Relaxed structures from a DFT study of these cases:
- an O vacancy with added 2 H near the interface of amorphous HfO2 on amorphous InGa3Zn2O8
- an O vacancy near the interface of amorphous HfO2 on amorphous InGa3Zn2O8

They can include metastable forms and reference structures, such as a clean host or a free molecule. Learned potentials proposed many of the starting structures, and made any amorphous part.

A periodic cell (Ga30H2Hf40In10O159Zn20, charge +2), relaxed in r2SCAN:
261
Lattice="11 0 0 0 11 0 0 0 25.96" pbc="T T T"
O 8.178 1.466 0.045
O 6.18 8.445 0.055
Ga 0.829 4.88 0.156
O 0.597 1.342 0.407
Ga 1.787 9.417 0.537
O 4.183 0.044 0.696
Zn 4.715 1.93 0.812
O 4.447 5.821 0.812
O 10.242 5.883 0.947
O 0.379 8.224 0.87
O 3.395 8.522 0.98
In 9.765 2.445 1.127
O 7.787 9.876 1.294
O 1.775 5.62 1.649
Zn 7.346 0.751 1.654
O 7.155 5.87 1.704
Zn 7.079 7.991 1.774
In 9.849 9.796 1.814
Zn 5.586 4.691 2.046
O 1.153 10.43 1.97
Ga 1.43 1.333 2.123
O 3.151 2.129 2.147
Ga 4.457 9.856 2.126
O 5.921 2.703 2.337
O 0.582 3.11 2.32
Ga 0.444 6.862 2.254
O 9.052 7.754 2.411
O 9.29 0.85 2.544
Zn 2.548 3.959 2.517
Ga 8.86 5.701 2.539
In 3.403 6.848 2.552
O 8.966 3.778 2.653
O 5.851 0.097 2.846
O 5.187 8.141 2.904
O 1.639 7.955 3.165
O 4.135 4.9 3.378
Zn 4.56 1.671 3.473
Zn 7.466 3.046 3.559
O 10.601 5.858 3.599
O 3.408 10.232 3.658
Ga 10.998 4.08 3.789
Ga 1.446 9.736 3.764
O 1.087 0.852 4.012
O 10.417 9.641 4.002
O 8.145 6.051 4.334
Ga 6.853 10.624 4.308
In 9.193 7.9 4.541
In 9.998 0.752 4.614
O 1.885 4 4.559
O 7.24 8.869 4.597
Ga 5.604 7.961 4.703
O 3.099 6.725 4.872
O 7.979 0.809 5.149
O 10.369 2.944 5.098
O 6.479 3.595 5.061
Ga 3.425 4.979 5.152
O 3.708 1.559 5.303
Ga 3.836 10.557 5.488
In 1.692 2.113 5.552
Ga 7.139 5.208 5.586
O 5.651 0.005 5.658
O 5.764 6.444 5.694
O 1.878 9.526 5.654
Ga 2.718 7.927 6.131
O 4.468 8.742 6.095
Zn 5.072 2.792 6.216
O 9.821 8.018 6.497
O 10.832 0.43 6.606
O 4.018 4.354 6.783
Zn 0.106 9.466 6.752
Ga 7.004 0.526 6.883
Ga 10.406 3.589 6.855
O 10.606 5.361 7.104
O 7.994 5.156 7.231
O 1.11 2.959 7.308
Zn 5.636 7.348 7.375
H 3.065 10.882 7.428
O 6.32 2.123 7.518
Ga 9.177 6.639 7.588
O 2.048 7.438 7.735
O 9.247 2.521 7.751
O 8.394 10.702 7.837
H 5.21 9.935 7.982
O 7.442 7.607 8.149
Ga 9.864 0.802 8.172
Zn 0.944 5.887 8.312
O 6.02 10.387 8.254
In 7.657 3.543 8.646
Ga 4.159 4.626 8.749
O 0.567 9.734 8.673
O 4.564 6.654 8.801
Ga 2.346 10.342 8.789
Ga 7.61 9.316 8.876
Zn 1.766 2.587 8.993
O 3.773 2.809 9.107
Zn 5.416 1.582 9.178
O 10.242 6.853 9.223
Ga 2.905 7.387 9.447
O 5.975 4.586 9.453
O 3.593 9.168 9.524
O 2.423 5.419 9.562
O 1.987 0.746 9.891
O 9.9 0.954 10.039
Ga 10.833 8.651 10.012
O 7.142 2.023 10.092
In 6.323 6.582 10.13
O 9.034 9.234 10.157
O 8.848 4.132 10.448
O 6.447 8.838 10.397
O 1.439 7.779 10.614
O 4.803 0.603 10.666
O 1.169 3.089 10.742
Ga 9.558 5.834 10.686
Ga 4.87 9.803 10.794
Ga 8.293 0.895 11.004
Zn 0.513 0.384 11.066
O 8.121 6.817 11.135
In 3.31 1.943 11.199
Ga 1.873 4.752 11.412
Zn 7.287 3.452 11.581
O 3.584 3.981 11.639
O 0 5.274 11.666
Ga 7.973 8.753 11.683
O 5.093 6.652 11.815
O 0.166 9.559 11.843
In 10.3 3.092 12.002
O 7.669 10.626 12.181
O 8.37 2.046 12.498
Ga 4.743 5.035 12.51
Ga 1.18 7.99 12.505
O 4.569 9.299 12.478
O 0.028 1.237 12.761
O 2.143 6.27 12.825
O 2.861 0.888 12.924
O 6.26 4.119 12.961
Zn 5.744 7.941 13.225
O 1.316 3.67 13.302
O 10.614 7.353 13.379
O 7.636 8.178 13.372
Zn 10.422 10.386 13.438
Zn 3.47 10.171 13.68
O 9.732 4.145 13.803
Hf 0.273 5.466 13.861
Hf 7.425 0.762 14.081
Hf 1.574 1.882 14.089
O 2.125 8.577 14.076
O 4.321 5.21 14.354
Zn 8.957 7.399 14.548
O 5.737 1.998 14.693
Hf 3.191 6.881 14.729
O 8.963 10.649 14.696
Hf 5.77 3.99 15.031
O 4.942 7.886 14.983
O 0.583 10.807 15.033
O 8.461 2.097 15.33
O 6.138 10.583 15.259
O 1.676 5.616 15.372
O 3.028 2.391 15.488
O 7.362 5.027 15.584
O 10.091 5.912 15.6
O 3.317 10.532 15.561
O 0.375 2.217 15.719
Hf 9.159 4.038 15.811
Hf 9.958 0.831 16.084
Hf 4.611 0.964 16.105
O 7.958 7.842 16.159
Hf 1.561 9.438 16.164
Hf 6.18 8.838 16.423
O 2.699 7.646 16.609
O 10.993 8.08 16.69
O 5.417 3.954 17.02
Hf 1.831 2.98 17.133
O 10.965 4.104 17.076
Hf 0.689 6.18 17.074
O 10.162 10.364 17.474
O 5.961 1.212 17.597
O 5.488 7.181 17.566
O 8.453 4.264 17.732
Hf 9.145 8.479 17.73
Hf 6.862 5.618 17.79
O 9.529 1.821 17.862
O 3.506 1.866 17.879
O 4.957 9.715 17.919
O 7.514 9.698 17.872
O 2.16 10.053 17.911
O 2.19 4.809 18.018
Hf 3.691 8.081 18.431
O 1.059 1.762 18.54
O 8.246 6.841 18.693
Hf 5.278 2.841 18.781
Hf 10.056 3.641 18.908
O 10.757 5.761 18.918
O 1.66 7.509 18.997
Hf 10.069 0.405 19.23
Hf 6.402 10.927 19.181
Hf 2.681 0.49 19.301
O 6.103 4.756 19.425
O 10.134 8.44 19.541
O 3.84 6.442 19.655
O 6.912 2.101 19.795
Hf 1.78 5.612 19.914
O 4.631 0.934 19.987
O 3.271 9.416 20.099
O 8.348 10.804 20.094
O 0.772 10.79 20.179
O 0.741 3.886 20.33
O 8.885 4.531 20.319
O 9.873 2.066 20.438
O 4.186 3.442 20.419
Hf 9.454 6.519 20.451
Hf 0.971 8.773 20.494
O 6.118 9.74 20.892
O 2.373 1.573 21.136
Hf 4.736 5.33 21.148
Hf 7.581 3.276 21.263
O 0.393 6.796 21.281
O 8.039 7.695 21.338
Hf 0.57 2.263 21.507
O 2.659 5.61 21.743
Hf 8.061 9.652 21.778
Hf 4.372 9.049 21.865
O 10.222 9.482 21.922
Hf 4.215 2.004 21.969
O 6.62 4.919 21.995
O 5.266 7.178 22.014
O 2.273 8.455 22.145
O 6.216 2.156 22.528
O 4.263 10.97 22.544
O 9.108 5.767 22.564
O 8.705 2.775 22.901
O 4.214 3.964 22.887
Hf 7.189 6.701 22.954
O 0.522 3.459 23.117
Hf 1.616 6.786 23.054
O 0.406 0.949 23.24
O 7.037 8.764 23.427
O 8.601 10.784 23.479
Hf 10.625 10.167 23.71
Hf 9.701 4.317 23.789
O 0.339 8.235 23.974
O 4.211 8.919 24.04
O 3.18 1.731 24.053
Hf 7.122 2.238 24.389
O 3.055 6.352 24.432
O 0.267 5.808 24.498
O 5.733 5.989 24.506
Hf 3.92 10.861 24.556
Hf 1.271 2.164 24.672
Hf 4.105 4.507 24.734
O 6.089 0.341 24.795
O 8.336 6.87 24.806
O 8.018 4.034 24.942
O 1.904 10.354 24.947
Hf 7.464 9.874 25.09
O 5.456 3.087 25.412
Hf 10.155 7.387 25.358
Hf 4.559 7.468 25.405
O 9.576 9.467 25.445
O 10.649 3.506 25.516
O 2.313 3.832 25.514
Zn 7.216 5.544 25.781

A periodic cell (Ga30H2Hf40In10O159Zn20, charge +2), relaxed in r2SCAN:
261
Lattice="11 0 0 0 11 0 0 0 25.96" pbc="T T T"
Ga 0.816 4.858 0.168
O 0.549 1.324 0.342
Ga 1.751 9.328 0.497
O 4.245 0.007 0.663
O 4.454 5.758 0.758
O 0.489 8.025 0.802
O 3.389 8.454 0.919
Zn 4.72 1.898 0.997
In 9.663 2.414 1.046
O 10.193 5.833 0.976
O 7.604 9.983 1.326
Zn 7.204 0.854 1.704
O 1.758 5.521 1.685
O 7.117 5.823 1.683
Zn 7.011 7.978 1.753
In 9.697 9.836 1.771
O 0.935 10.363 1.858
Zn 5.623 4.567 2.03
Ga 1.334 1.27 2.063
O 6.234 2.618 2.127
Ga 4.416 9.774 2.071
O 3.094 2.007 2.224
O 0.545 3.038 2.311
Ga 0.435 6.776 2.263
O 8.949 7.791 2.329
O 9.27 0.875 2.498
Ga 8.804 5.693 2.502
In 3.407 6.769 2.47
Zn 2.506 3.856 2.586
O 8.979 3.755 2.718
O 5.185 8.089 2.849
O 5.652 0.064 3.043
O 1.608 7.864 3.179
O 4.148 4.825 3.328
O 3.188 10.163 3.401
Zn 7.469 2.882 3.646
O 10.523 5.835 3.604
Ga 1.371 9.665 3.609
Zn 3.925 0.952 3.731
Ga 10.773 4.01 3.678
O 10.321 9.61 3.927
O 1.073 0.788 4.016
O 8.045 6.105 4.268
In 9.988 0.691 4.54
In 9.065 7.938 4.484
Ga 6.671 10.719 4.505
O 1.853 4.043 4.576
Ga 5.522 8.002 4.667
O 7.15 8.972 4.692
O 3.22 6.727 4.807
O 7.933 1.054 4.968
O 6.435 3.641 5.048
O 10.371 2.876 5.085
Ga 3.428 4.96 5.104
O 3.656 1.605 5.513
In 1.682 2.178 5.505
Ga 7.083 5.255 5.547
O 1.552 9.324 5.614
O 5.8 6.57 5.767
O 4.324 8.877 5.874
H 1.996 10.129 5.928
O 5.842 0.222 6.08
Ga 2.745 7.886 6.071
Zn 5.002 2.846 6.163
O 9.743 7.867 6.445
O 10.511 0.176 6.576
Ga 7.376 1.121 6.813
Ga 10.302 3.465 6.844
O 3.974 4.441 6.794
Zn 10.909 9.292 6.881
Ga 4.393 10.463 6.918
O 8.02 5.106 7.154
O 10.599 5.184 7.279
O 0.861 2.572 7.358
Zn 5.749 7.465 7.428
O 8.984 2.341 7.556
O 6.266 2.376 7.578
Ga 9.184 6.549 7.619
O 2.113 7.425 7.709
O 8.108 10.848 8.007
O 5.672 9.438 8.067
Ga 9.823 0.71 8.199
Zn 0.972 5.896 8.343
O 7.565 7.486 8.3
In 7.662 3.666 8.694
Ga 4.186 4.718 8.732
O 0.662 9.736 8.654
Ga 2.507 10.37 8.721
O 4.61 6.706 8.828
H 5.019 9.211 8.772
Ga 7.6 9.271 8.873
Zn 1.788 2.613 8.959
O 3.759 2.905 9.109
Zn 5.433 1.805 9.219
O 10.312 6.878 9.214
O 5.972 4.643 9.526
Ga 2.938 7.398 9.471
O 2.46 5.454 9.581
O 3.625 9.164 9.725
O 2.045 0.747 9.835
O 9.941 1.007 10.01
Ga 10.893 8.679 10.011
O 7.173 2.11 10.126
O 9.091 9.271 10.11
In 6.366 6.624 10.19
O 8.895 4.195 10.402
O 6.506 8.918 10.445
O 4.816 0.629 10.536
O 1.46 7.771 10.621
O 1.238 3.1 10.736
Ga 9.62 5.885 10.692
Ga 4.941 9.878 10.942
Zn 0.577 0.389 11.021
Ga 8.331 0.957 10.993
In 3.31 1.972 11.181
O 8.188 6.863 11.176
Ga 1.925 4.775 11.421
Zn 7.376 3.52 11.631
O 3.629 4.002 11.669
O 0.044 5.274 11.666
Ga 8.063 8.807 11.686
O 0.197 9.577 11.825
O 5.131 6.733 11.874
In 10.38 3.106 12.031
O 7.74 10.679 12.171
O 8.452 2.092 12.489
Ga 4.78 5.084 12.518
Ga 1.218 8.004 12.503
O 4.817 9.484 12.65
O 0.1 1.232 12.722
O 2.182 6.276 12.827
O 2.918 0.892 12.9
O 6.304 4.181 12.971
O 1.332 3.662 13.31
Zn 5.854 7.969 13.303
O 10.669 7.37 13.38
O 7.738 8.248 13.382
Zn 10.461 10.419 13.424
Zn 3.494 10.19 13.73
O 9.753 4.179 13.794
Hf 0.309 5.482 13.868
O 2.193 8.604 14.042
Hf 7.455 0.765 14.095
Hf 1.628 1.869 14.097
O 4.342 5.233 14.36
Zn 9.016 7.437 14.573
O 5.773 2.014 14.675
Hf 3.226 6.903 14.74
O 9.01 10.672 14.695
Hf 5.78 4.005 15.037
O 4.976 7.9 15.012
O 0.63 10.824 15.015
O 8.494 2.115 15.323
O 6.188 10.608 15.298
O 1.702 5.641 15.376
O 3.071 2.426 15.472
O 7.364 5.056 15.582
O 10.107 5.941 15.592
O 3.341 10.566 15.601
O 0.421 2.22 15.712
Hf 9.161 4.072 15.798
Hf 9.992 0.853 16.089
Hf 4.644 0.999 16.11
O 7.972 7.882 16.159
Hf 1.571 9.458 16.19
Hf 6.196 8.858 16.47
O 2.72 7.679 16.608
O 0.01 8.095 16.681
O 5.427 3.938 17.016
Hf 1.851 3.004 17.126
O 10.972 4.117 17.052
Hf 0.702 6.194 17.082
O 10.194 10.374 17.466
O 5.964 1.208 17.616
O 5.496 7.177 17.579
O 8.457 4.261 17.709
Hf 9.16 8.493 17.735
Hf 6.866 5.617 17.804
O 9.531 1.817 17.863
O 3.512 1.88 17.872
O 7.535 9.713 17.908
O 2.159 10.077 17.921
O 2.195 4.828 18.015
O 4.975 9.701 17.974
O 1.065 1.798 18.527
Hf 3.696 8.077 18.452
O 8.254 6.846 18.676
Hf 5.278 2.845 18.797
Hf 10.062 3.638 18.892
O 10.756 5.767 18.901
O 1.659 7.514 18.987
Hf 10.054 0.398 19.24
Hf 6.401 10.936 19.223
Hf 2.667 0.521 19.307
O 6.094 4.756 19.424
O 10.138 8.458 19.541
O 3.835 6.446 19.675
O 6.909 2.093 19.8
Hf 1.775 5.622 19.922
O 4.617 0.942 19.992
O 3.248 9.413 20.108
O 8.348 10.811 20.127
O 0.767 10.8 20.165
O 0.724 3.903 20.323
O 8.862 4.522 20.266
O 9.862 2.071 20.435
O 4.173 3.452 20.42
Hf 9.456 6.505 20.438
Hf 0.974 8.784 20.505
O 6.123 9.756 20.943
O 2.345 1.609 21.124
Hf 4.721 5.326 21.178
Hf 7.588 3.276 21.266
O 0.394 6.801 21.266
O 8.044 7.694 21.315
Hf 0.54 2.291 21.518
O 2.643 5.605 21.753
Hf 8.082 9.638 21.803
Hf 4.353 9.053 21.869
O 10.248 9.497 21.928
Hf 4.19 2.012 21.979
O 6.614 4.909 21.989
O 5.271 7.186 22.02
O 2.256 8.451 22.168
O 6.198 2.151 22.503
O 9.115 5.728 22.476
O 4.202 10.973 22.525
O 8.668 2.811 22.925
O 4.206 3.965 22.896
Hf 7.207 6.689 22.929
O 0.446 3.481 23.127
Hf 1.593 6.774 23.066
O 0.402 0.94 23.218
O 7.147 8.72 23.48
O 8.634 10.764 23.502
Hf 10.628 10.165 23.733
Hf 9.622 4.369 23.848
O 3.131 1.73 24.026
O 0.271 8.209 23.965
O 4.236 8.93 24.026
Hf 7.061 2.208 24.39
O 3.048 6.349 24.419
O 0.266 5.795 24.521
O 5.732 5.949 24.466
Hf 3.885 10.874 24.546
Hf 1.23 2.19 24.644
O 6.033 0.325 24.692
O 8.409 6.598 24.735
Hf 4.091 4.474 24.768
O 1.88 10.299 24.931
O 8.005 3.919 25.066
Hf 7.439 9.952 25.126
Hf 4.581 7.447 25.346
O 5.383 3.015 25.427
Hf 10.132 7.356 25.379
O 10.623 3.507 25.528
O 2.289 3.817 25.511
O 9.545 9.415 25.526
Zn 7.149 5.475 25.774
O 8.169 1.288 25.892
O 6.239 8.38 25.955

A periodic cell (Ga30H2Hf40In10O159Zn20, charge +4), relaxed in r2SCAN:
261
Lattice="11 0 0 0 11 0 0 0 25.96" pbc="T T T"
O 6.298 8.385 0.015
Ga 0.873 4.824 0.199
O 0.647 1.319 0.384
Ga 1.81 9.356 0.543
O 4.237 0.028 0.668
O 4.529 5.736 0.711
O 0.433 8.137 0.889
O 3.452 8.459 0.881
Zn 4.776 1.905 1.014
In 9.737 2.37 1.042
O 10.283 5.832 0.983
O 7.708 9.951 1.33
Zn 7.277 0.841 1.661
O 1.847 5.523 1.67
O 7.179 5.833 1.682
Zn 7.073 7.979 1.775
In 9.834 9.768 1.783
Zn 5.701 4.57 2.045
O 1.14 10.38 1.964
Ga 1.442 1.287 2.111
O 6.317 2.638 2.106
Ga 4.49 9.778 2.053
O 3.207 2.038 2.308
O 0.651 3.068 2.334
Ga 0.54 6.774 2.281
O 8.975 7.745 2.343
In 3.504 6.777 2.432
O 9.383 0.827 2.45
Ga 8.87 5.704 2.503
O 9.031 3.739 2.695
Zn 2.579 3.893 2.697
O 5.243 8.1 2.83
O 5.784 0.094 2.929
O 1.764 7.857 3.123
O 4.257 4.925 3.339
O 3.409 10.118 3.531
Ga 10.742 3.987 3.645
O 10.627 5.822 3.601
Zn 4.049 0.953 3.731
Zn 7.529 2.843 3.658
Ga 1.552 9.64 3.74
O 10.353 9.582 3.914
O 1.195 0.822 4.041
O 8.18 6.019 4.306
Ga 6.886 10.686 4.331
In 10.114 0.671 4.515
In 9.1 7.917 4.506
O 7.177 8.914 4.589
O 2.138 3.988 4.685
Ga 5.479 8.012 4.677
O 8.071 1.092 4.864
O 3.392 6.854 4.888
O 10.484 2.886 5.088
O 6.471 3.617 5.051
Ga 3.6 5.069 5.157
Ga 7.126 5.239 5.549
In 1.76 2.146 5.566
O 1.594 9.303 5.589
O 3.749 1.377 5.682
O 5.849 6.547 5.71
O 6.029 0.196 5.848
Ga 2.72 8.002 6.11
Zn 5.052 2.865 6.2
O 4.489 8.863 6.182
O 9.713 7.908 6.483
Ga 4.405 10.742 6.54
O 10.525 0.21 6.562
Ga 7.445 1.116 6.726
Zn 0.024 9.319 6.721
O 4.086 4.45 6.846
Ga 10.34 3.435 6.859
O 7.94 5.157 7.232
O 10.553 5.175 7.284
O 0.915 2.589 7.385
Zn 5.597 7.433 7.372
H 2.741 10.665 7.389
O 8.997 2.326 7.548
O 6.286 2.3 7.564
Ga 9.15 6.563 7.597
O 2.048 7.48 7.744
O 8.115 10.822 7.96
Ga 9.84 0.643 8.213
O 7.388 7.62 8.211
O 5.199 10.698 8.239
Zn 0.938 5.915 8.309
In 7.612 3.617 8.681
O 0.393 9.783 8.691
H 4.632 10.054 8.714
Ga 4.174 4.652 8.789
O 4.557 6.725 8.828
Ga 7.643 9.31 8.887
Ga 2.182 10.301 8.868
Zn 1.772 2.602 9.018
O 3.763 2.82 9.138
Zn 5.395 1.538 9.171
O 10.204 6.877 9.225
Ga 2.892 7.406 9.461
O 5.947 4.642 9.573
O 2.421 5.447 9.572
O 3.519 9.23 9.659
O 1.983 0.745 9.939
O 9.875 1.008 10.033
Ga 10.782 8.643 10.04
O 7.104 2.051 10.09
In 6.293 6.668 10.131
O 9.015 9.279 10.174
O 6.404 9.001 10.336
O 8.813 4.169 10.431
O 1.402 7.809 10.611
Ga 9.516 5.872 10.694
O 4.864 0.706 10.835
O 1.165 3.115 10.759
Ga 4.844 9.901 10.922
Ga 8.262 0.932 10.999
Zn 0.486 0.428 11.099
O 8.091 6.892 11.148
In 3.296 2 11.236
Ga 1.848 4.793 11.41
Zn 7.21 3.471 11.566
O 3.563 4.041 11.659
O 10.962 5.298 11.663
Ga 7.956 8.812 11.698
O 5.085 6.745 11.845
O 0.129 9.586 11.856
In 10.266 3.128 12.005
O 7.671 10.66 12.193
O 8.329 2.09 12.487
Ga 4.734 5.104 12.503
Ga 1.147 8.029 12.512
O 4.636 9.381 12.602
O 10.977 1.275 12.777
O 2.102 6.312 12.823
O 2.804 0.893 12.93
O 6.244 4.183 12.965
O 1.283 3.7 13.31
Zn 5.756 7.956 13.289
O 10.573 7.382 13.381
O 7.639 8.232 13.399
Zn 10.386 10.414 13.452
Zn 3.414 10.214 13.723
O 9.699 4.18 13.799
Hf 0.248 5.491 13.859
Hf 7.397 0.802 14.088
Hf 1.536 1.913 14.099
O 2.11 8.618 14.07
O 4.295 5.259 14.348
Zn 8.96 7.436 14.577
O 5.711 2.032 14.684
Hf 3.158 6.912 14.734
O 8.929 10.676 14.71
Hf 5.733 4.026 15.027
O 4.926 7.911 15.015
O 0.559 10.827 15.037
O 8.439 2.129 15.328
O 6.116 10.619 15.274
O 1.651 5.648 15.364
O 3.001 2.419 15.488
O 7.325 5.069 15.586
O 10.06 5.951 15.596
O 3.297 10.562 15.601
O 0.355 2.227 15.733
Hf 9.12 4.07 15.8
Hf 9.93 0.851 16.094
Hf 4.591 1.01 16.113
O 7.939 7.879 16.16
Hf 1.521 9.467 16.194
Hf 6.164 8.892 16.439
O 2.665 7.675 16.608
O 10.968 8.098 16.692
O 5.39 3.95 17.011
O 10.939 4.131 17.05
Hf 1.81 2.991 17.138
Hf 0.678 6.203 17.075
O 10.169 10.383 17.484
O 5.936 1.215 17.612
O 5.453 7.206 17.57
O 8.422 4.278 17.715
Hf 6.843 5.647 17.78
Hf 9.139 8.504 17.751
O 9.498 1.835 17.869
O 3.481 1.884 17.891
O 4.951 9.729 17.943
O 7.505 9.724 17.891
O 2.153 10.054 17.936
O 2.172 4.822 18.01
Hf 3.662 8.112 18.43
O 1.02 1.775 18.543
O 8.233 6.857 18.674
Hf 5.262 2.857 18.788
Hf 10.035 3.647 18.889
O 10.747 5.765 18.901
O 1.654 7.503 19.004
Hf 10.076 0.43 19.239
Hf 6.408 10.957 19.228
Hf 2.658 0.51 19.325
O 6.045 4.797 19.399
O 10.141 8.441 19.544
O 3.837 6.462 19.665
O 6.903 2.097 19.797
Hf 1.768 5.599 19.912
O 4.615 0.935 19.997
O 3.254 9.415 20.111
O 8.369 10.805 20.113
O 8.823 4.536 20.247
O 0.766 10.797 20.189
O 0.701 3.902 20.328
O 4.171 3.448 20.416
Hf 9.471 6.503 20.435
O 9.824 2.094 20.461
Hf 0.972 8.777 20.527
O 6.147 9.755 20.939
O 2.34 1.622 21.128
Hf 4.764 5.314 21.163
Hf 7.639 3.225 21.288
O 0.414 6.78 21.276
O 8.063 7.683 21.311
Hf 0.528 2.291 21.54
O 2.692 5.603 21.728
Hf 8.11 9.629 21.796
Hf 4.378 9.047 21.862
O 10.28 9.449 21.94
Hf 4.194 2.003 21.976
O 6.65 4.88 21.966
O 5.306 7.175 22.007
O 2.281 8.432 22.166
O 9.144 5.685 22.445
O 6.215 2.146 22.51
O 4.219 10.965 22.516
O 4.239 3.979 22.886
Hf 7.235 6.661 22.917
O 8.696 2.802 22.964
O 0.471 3.479 23.14
Hf 1.621 6.761 23.077
O 0.414 0.931 23.232
O 7.205 8.688 23.492
O 8.663 10.756 23.479
Hf 10.666 10.139 23.739
Hf 9.644 4.375 23.891
O 3.163 1.722 24.006
O 0.34 8.189 23.995
O 4.288 8.93 24.011
Hf 7.082 2.19 24.398
O 5.802 5.956 24.445
O 3.103 6.348 24.404
O 0.318 5.778 24.54
Hf 3.912 10.868 24.546
O 6.063 0.308 24.703
Hf 1.272 2.169 24.651
O 8.501 6.516 24.705
Hf 4.127 4.473 24.784
O 1.908 10.29 24.94
O 8.04 3.883 25.111
Hf 7.496 9.943 25.118
Hf 4.638 7.45 25.321
O 5.411 3.001 25.415
Hf 10.187 7.335 25.398
O 10.669 3.484 25.539
O 2.335 3.8 25.499
O 9.577 9.396 25.49
Zn 7.183 5.46 25.779
O 8.211 1.24 25.882
